Relaxed surfaces of Fe3GaSi2 (P-3m1)

Miller indices refer to the conventional cell with roughly a = 4.0 Å, c = 4.9 Å. A slab's termination, or an adsorbate's site, needn't be the most stable one. Unless it was free, the lattice is the bulk crystal's, which may come from another functional.

A (10-12) slab (18 Fe, 6 Ga and 12 Si atoms), relaxed in r2SCAN:
36
Lattice="3.9051 0 0 0 8.3032 0 0 0 24.0375" pbc="T T F"
Ga 0 2.817 6.837
Si 0 0.03 7.143
Fe 1.953 1.393 7.133
Si 0 5.567 7.135
Fe 1.953 6.919 7.149
Fe 1.953 4.248 7.178
Si 1.953 2.804 9.014
Ga 1.953 0.045 9.081
Fe 0 1.473 9.127
Fe 0 4.171 9.092
Si 1.953 5.57 9.08
Fe 0 6.93 9.079
Si 0 0.056 11.029
Fe 1.953 1.441 11.04
Si 0 2.822 11.045
Fe 1.953 4.165 10.987
Ga 0 5.577 11.043
Fe 1.953 7.003 11.083
Si 1.953 0.059 13.008
Fe 0 1.416 12.954
Ga 1.953 2.841 12.994
Si 1.953 5.596 12.992
Fe 0 6.978 12.998
Fe 0 4.254 13.05
Fe 1.953 4.247 14.945
Fe 1.953 6.945 14.911
Ga 0 0.07 14.956
Fe 1.953 1.488 14.958
Si 0 2.848 14.958
Si 0 5.614 15.023
Si 1.953 0.085 16.895
Fe 0 1.5 16.889
Si 1.953 2.851 16.902
Fe 0 4.171 16.859
Fe 0 7.025 16.904
Ga 1.953 5.601 17.201

A (11-20) slab (18 Fe, 6 Ga and 12 Si atoms), relaxed in r2SCAN:
36
Lattice="4.816 0 0 0 6.7639 0 0 0 23.9029" pbc="T T F"
Ga 0 0 6.758
Fe 2.408 0 7.129
Si 3.245 2.239 7.099
Fe 0.868 2.27 7.088
Si 1.571 4.525 7.099
Fe 3.948 4.494 7.088
Si 1.592 1.123 9
Fe 3.982 1.114 9.038
Ga 0 3.382 9.017
Fe 0.834 5.65 9.038
Si 3.224 5.641 9
Fe 2.408 3.382 9.064
Ga 0 0 10.988
Fe 2.408 0 10.977
Si 3.226 2.245 10.973
Fe 0.862 2.253 10.972
Si 1.59 4.519 10.973
Fe 3.954 4.511 10.972
Si 1.59 1.137 12.93
Fe 3.954 1.129 12.931
Ga 0 3.382 12.915
Fe 2.408 3.382 12.926
Fe 0.862 5.635 12.931
Si 3.226 5.627 12.93
Fe 2.408 0 14.839
Ga 0 0 14.886
Fe 0.834 2.268 14.865
Si 3.224 2.259 14.903
Si 1.592 4.505 14.903
Fe 3.982 4.496 14.865
Si 1.571 1.143 16.804
Fe 3.948 1.112 16.814
Fe 2.408 3.382 16.773
Si 3.245 5.621 16.804
Fe 0.868 5.652 16.814
Ga 0 3.382 17.145

A (0001) slab (18 Fe, 6 Ga and 12 Si atoms), relaxed in r2SCAN with the first 14 atoms held:
36
Lattice="3.9051 0 0 0 6.7639 0 0 0 28.5879" pbc="T T F"
Fe 1.953 1.127 11.886
Fe 0 4.509 11.886
Si 0 2.255 12.626
Si 1.953 5.637 12.626
Fe 0 0 13.436
Fe 1.953 3.382 13.436
Si 1.953 1.127 14.246
Si 0 4.509 14.246
Fe 0 2.255 14.987
Fe 1.953 5.637 14.987
Ga 0 0 15.844
Ga 1.953 3.382 15.844
Fe 1.953 1.127 16.702
Fe 0 4.509 16.702
Fe 1.953 1.14 7.308
Si 0 2.301 7.767
Si 1.953 5.641 7.861
Fe 0 0.015 8.586
Fe 1.953 3.398 8.564
Si 0 4.532 9.37
Si 1.953 1.104 9.518
Fe 0 2.273 10.179
Fe 1.953 5.617 10.184
Ga 1.953 3.387 11.016
Ga 0 6.756 11.02
Si 0 2.243 17.45
Si 1.953 5.642 17.489
Fe 0 0.008 18.283
Fe 1.953 3.363 18.25
Si 0 4.519 18.923
Si 1.953 1.098 19.11
Fe 0 2.299 19.801
Fe 1.953 5.55 19.897
Ga 0 0.154 20.83
Ga 1.953 3.148 20.948
Fe 0 4.53 21.072

A (10-13) slab (48 Fe, 16 Ga and 32 Si atoms), relaxed in r2SCAN:
96
Lattice="3.9051 0 0 0 22.4617 0 0 0 25.7419" pbc="T T F"
Ga 0 22.407 7.049
Fe 1.953 1.456 7.442
Fe 0 12.777 7.495
Si 0 2.737 7.596
Si 1.953 13.979 7.589
Fe 1.953 4.058 7.837
Fe 0 15.319 7.85
Si 0 5.438 8.071
Si 1.953 16.712 8.068
Ga 0 8.232 8.24
Ga 1.953 19.492 8.169
Fe 1.953 6.779 8.282
Fe 0 18.05 8.311
Fe 1.953 9.599 8.806
Fe 0 20.752 8.829
Si 0 10.934 8.958
Si 1.953 22.126 8.969
Fe 1.953 12.215 9.206
Fe 0 1.005 9.296
Si 1.953 2.389 9.534
Si 0 13.65 9.553
Fe 0 3.73 9.747
Fe 1.953 14.977 9.732
Ga 1.953 5.124 9.982
Ga 0 16.372 9.993
Fe 0 6.527 10.26
Fe 1.953 17.763 10.271
Si 1.953 7.856 10.371
Si 0 19.064 10.434
Fe 0 9.204 10.664
Fe 1.953 20.433 10.69
Si 1.953 10.56 10.919
Si 0 21.783 10.943
Fe 0 11.902 11.135
Fe 1.953 0.665 11.155
Ga 1.953 13.276 11.407
Ga 0 2.047 11.451
Fe 1.953 3.448 11.726
Fe 0 14.683 11.717
Si 0 4.797 11.899
Si 1.953 16.035 11.895
Fe 1.953 6.163 12.136
Fe 0 17.392 12.16
Si 0 7.531 12.37
Si 1.953 18.762 12.39
Fe 1.953 8.86 12.543
Fe 0 20.089 12.59
Ga 0 10.24 12.861
Ga 1.953 21.472 12.881
Fe 0 0.391 13.198
Fe 1.953 11.623 13.152
Si 1.953 1.719 13.372
Si 0 12.95 13.351
Fe 0 3.088 13.606
Fe 1.953 14.32 13.582
Si 1.953 4.454 13.842
Si 0 15.678 13.847
Fe 0 5.802 14.016
Fe 1.953 17.029 14.025
Ga 1.953 7.204 14.291
Ga 0 18.437 14.335
Fe 0 8.586 14.587
Fe 1.953 19.81 14.607
Si 1.953 9.93 14.799
Si 0 21.152 14.823
Fe 1.953 0.047 15.077
Fe 0 11.28 15.052
Si 1.953 12.648 15.308
Si 0 1.395 15.371
Fe 1.953 2.724 15.482
Fe 0 13.95 15.471
Ga 1.953 15.34 15.749
Ga 0 4.127 15.76
Fe 1.953 5.521 15.995
Fe 0 16.736 16.009
Si 0 6.862 16.208
Si 1.953 18.062 16.189
Fe 1.953 8.245 16.446
Fe 0 19.497 16.536
Si 0 9.586 16.773
Si 1.953 20.778 16.783
Fe 1.953 10.96 16.913
Fe 0 22.114 16.936
Fe 1.953 13.663 17.431
Ga 1.953 1.019 17.501
Fe 0 2.471 17.459
Ga 0 12.221 17.573
Si 1.953 3.813 17.671
Si 0 15.001 17.673
Fe 0 5.192 17.905
Fe 1.953 16.393 17.891
Si 1.953 6.514 18.146
Si 0 17.734 18.153
Fe 1.953 18.935 18.247
Fe 0 7.795 18.3
Ga 1.953 9.306 18.693
